Relaxed structures: P63/mmc Co(10-10) on Pnma NdBO3(100)

4 cells of Co(10-10) on 1 of NdBO3(100), with [1-210] along [010]; the film is strained by +2.2% and +0.9% in the plane and −1.7% along its normal. The learned potential PET-MAD placed the film on the substrate, for up to three pairs of terminations. DFT then relaxed up to 6 Å on each side of the interface, with the rest of the substrate held and the rest of the film rigid, and the same atoms of each slab alone.

The interface (14 B, 48 Co, 14 Nd and 42 O atoms), relaxed in r2SCAN+rVV10:
118
Lattice="5.0397 0 0 0 8.0757 0 0 0 46.08" pbc="T T F"
O 1.264 0.639 7.001
B 1.259 1.996 6.963
O 0.088 2.725 7.079
O 2.429 2.726 7.093
Nd 3.776 0.86 7.836
Nd 1.258 4.638 7.981
O 3.781 4.637 8.83
B 3.781 6.014 8.842
O 2.596 6.688 8.776
O 4.965 6.689 8.778
B 1.26 2.129 9.849
O 0.075 1.45 9.874
O 2.444 1.448 9.882
O 1.261 3.502 9.992
Nd 1.26 7.421 10.738
Nd 3.78 3.367 10.908
O 3.781 7.54 11.685
O 2.601 5.483 11.779
O 4.958 5.48 11.779
B 3.78 6.183 11.793
B 1.26 1.918 12.837
O 1.26 0.554 12.933
O 0.076 2.615 12.861
O 2.443 2.615 12.861
Nd 1.26 4.724 13.736
Nd 3.78 0.686 13.825
O 3.78 4.592 14.627
B 3.78 5.956 14.724
O 2.596 6.653 14.7
O 4.963 6.653 14.7
O 0.076 1.423 15.708
O 2.443 1.423 15.708
B 1.26 2.12 15.684
O 1.26 3.484 15.781
Nd 1.26 7.389 16.583
Nd 3.78 3.352 16.672
O 2.596 5.461 17.547
O 4.963 5.461 17.547
O 3.78 7.522 17.475
B 3.78 6.158 17.571
B 1.26 1.918 18.532
O 1.26 0.554 18.628
O 0.076 2.615 18.556
O 2.443 2.615 18.556
Nd 1.26 4.724 19.431
Nd 3.78 0.686 19.52
O 3.78 4.592 20.323
B 3.78 5.956 20.419
O 2.596 6.653 20.395
O 4.963 6.653 20.395
O 0.078 1.417 21.411
O 2.442 1.417 21.411
B 1.26 2.112 21.384
O 1.26 3.473 21.472
Nd 1.26 7.385 22.284
Nd 3.779 3.35 22.362
O 3.779 7.5 23.138
O 2.599 5.439 23.226
O 4.96 5.439 23.226
B 3.779 6.137 23.256
O 1.259 0.582 24.321
B 1.259 1.943 24.256
O 0.071 2.628 24.271
O 2.446 2.628 24.27
Nd 3.779 0.685 25.144
Nd 1.259 4.731 25.127
O 2.601 6.63 25.835
O 4.955 6.63 25.835
B 3.778 5.938 26.109
O 3.777 4.54 26.172
Co 2.534 3.091 27.702
Co 5.018 3.093 27.701
Co 0.032 7.162 27.759
Co 2.481 7.163 27.759
Co 1.256 1.136 28.257
Co 3.776 1.086 28.287
Co 1.256 5.074 28.442
Co 3.776 5.103 28.357
Co 1.256 3.053 29.773
Co 3.776 3.074 29.782
Co 1.256 7.116 29.79
Co 3.776 7.085 29.767
Co 2.518 1.044 30.396
Co 5.034 1.043 30.396
Co 2.525 5.084 30.448
Co 5.027 5.084 30.447
Co 2.515 3.058 31.885
Co 5.037 3.058 31.885
Co 2.518 7.109 31.886
Co 5.033 7.109 31.886
Co 1.256 1.037 32.52
Co 3.776 1.039 32.523
Co 1.256 5.077 32.541
Co 3.776 5.073 32.548
Co 1.256 3.063 33.964
Co 3.776 3.063 33.964
Co 1.256 7.101 33.964
Co 3.776 7.101 33.964
Co 2.516 1.044 34.664
Co 5.035 1.044 34.664
Co 2.516 5.082 34.664
Co 5.035 5.082 34.664
Co 2.516 3.063 36.064
Co 5.035 3.063 36.064
Co 2.516 7.101 36.064
Co 5.035 7.101 36.064
Co 1.256 1.044 36.764
Co 3.776 1.044 36.764
Co 1.256 5.082 36.764
Co 3.776 5.082 36.764
Co 1.256 3.063 38.164
Co 3.776 3.063 38.164
Co 1.256 7.101 38.164
Co 3.776 7.101 38.164
Co 2.516 1.044 38.864
Co 5.035 1.044 38.864
Co 2.516 5.082 38.864
Co 5.035 5.082 38.864

The slab of Pnma NdBO3(100) alone (14 B, 14 Nd and 42 O atoms), relaxed in r2SCAN+rVV10:
70
Lattice="5.0397 0 0 0 8.0757 0 0 0 33.6" pbc="T T F"
B 1.259 1.996 7.137
O 1.264 0.639 7.176
O 0.088 2.725 7.253
O 2.429 2.726 7.267
Nd 3.776 0.86 8.01
Nd 1.258 4.638 8.155
O 2.596 6.688 8.95
O 3.781 4.637 9.004
B 3.781 6.014 9.017
O 4.965 6.689 8.952
O 0.075 1.45 10.049
B 1.26 2.129 10.023
O 2.444 1.448 10.056
O 1.261 3.502 10.166
Nd 1.26 7.421 10.912
Nd 3.78 3.367 11.083
O 3.781 7.54 11.859
O 2.601 5.483 11.954
O 4.958 5.48 11.953
B 3.78 6.183 11.967
B 1.26 1.918 13.011
O 0.076 2.615 13.035
O 2.443 2.615 13.035
O 1.26 0.554 13.107
Nd 1.26 4.724 13.91
Nd 3.78 0.686 13.999
O 3.78 4.592 14.801
B 3.78 5.956 14.898
O 2.596 6.653 14.874
O 4.963 6.653 14.874
O 0.076 1.423 15.883
O 2.443 1.423 15.883
B 1.26 2.12 15.858
O 1.26 3.484 15.955
Nd 3.78 3.352 16.847
Nd 1.26 7.389 16.757
O 3.78 7.522 17.649
O 2.596 5.461 17.721
O 4.963 5.461 17.721
B 3.78 6.158 17.746
B 1.26 1.918 18.706
O 0.076 2.615 18.73
O 2.443 2.615 18.73
O 1.26 0.554 18.802
Nd 1.26 4.724 19.605
Nd 3.78 0.686 19.694
O 3.78 4.592 20.497
B 3.78 5.956 20.593
O 2.596 6.653 20.569
O 4.963 6.653 20.569
O 0.077 1.442 21.593
O 2.443 1.442 21.594
B 1.26 2.141 21.576
O 1.26 3.5 21.678
Nd 1.26 7.415 22.422
Nd 3.78 3.377 22.615
O 3.78 7.527 23.267
O 2.591 5.483 23.415
O 4.969 5.483 23.415
B 3.78 6.156 23.429
O 1.262 0.597 24.463
B 1.26 1.975 24.466
O 0.07 2.642 24.526
O 2.448 2.645 24.528
Nd 3.779 0.564 25.235
Nd 1.26 4.937 25.398
O 2.611 6.767 26.143
O 4.95 6.771 26.142
O 3.785 4.685 26.238
B 3.782 6.038 26.262

The strained slab of P63/mmc Co(10-10) alone (48 Co atoms), relaxed in r2SCAN+rVV10:
48
Lattice="5.0397 0 0 0 8.0757 0 0 0 25.6" pbc="T T F"
Co 2.51 2.928 7.303
Co 5.03 2.928 7.303
Co 2.51 6.966 7.303
Co 5.03 6.966 7.303
Co 1.25 0.909 7.857
Co 3.77 0.909 7.857
Co 1.25 4.947 7.857
Co 3.77 4.947 7.857
Co 1.25 2.928 9.32
Co 3.77 2.928 9.32
Co 1.25 6.966 9.32
Co 3.77 6.966 9.32
Co 2.51 0.909 9.949
Co 5.029 0.909 9.949
Co 2.51 4.947 9.949
Co 5.029 4.947 9.949
Co 2.51 2.928 11.426
Co 5.029 2.928 11.426
Co 2.51 6.966 11.426
Co 5.029 6.966 11.426
Co 1.25 0.909 12.066
Co 3.77 0.909 12.066
Co 1.25 4.947 12.066
Co 3.77 4.947 12.066
Co 1.25 2.928 13.5
Co 3.77 2.928 13.5
Co 1.25 6.966 13.5
Co 3.77 6.966 13.5
Co 2.51 0.909 14.2
Co 5.029 0.909 14.2
Co 2.51 4.947 14.2
Co 5.029 4.947 14.2
Co 2.51 2.928 15.6
Co 5.029 2.928 15.6
Co 2.51 6.966 15.6
Co 5.029 6.966 15.6
Co 1.25 0.909 16.3
Co 3.77 0.909 16.3
Co 1.25 4.947 16.3
Co 3.77 4.947 16.3
Co 1.25 2.928 17.7
Co 3.77 2.928 17.7
Co 1.25 6.966 17.7
Co 3.77 6.966 17.7
Co 2.51 0.909 18.4
Co 5.029 0.909 18.4
Co 2.51 4.947 18.4
Co 5.029 4.947 18.4
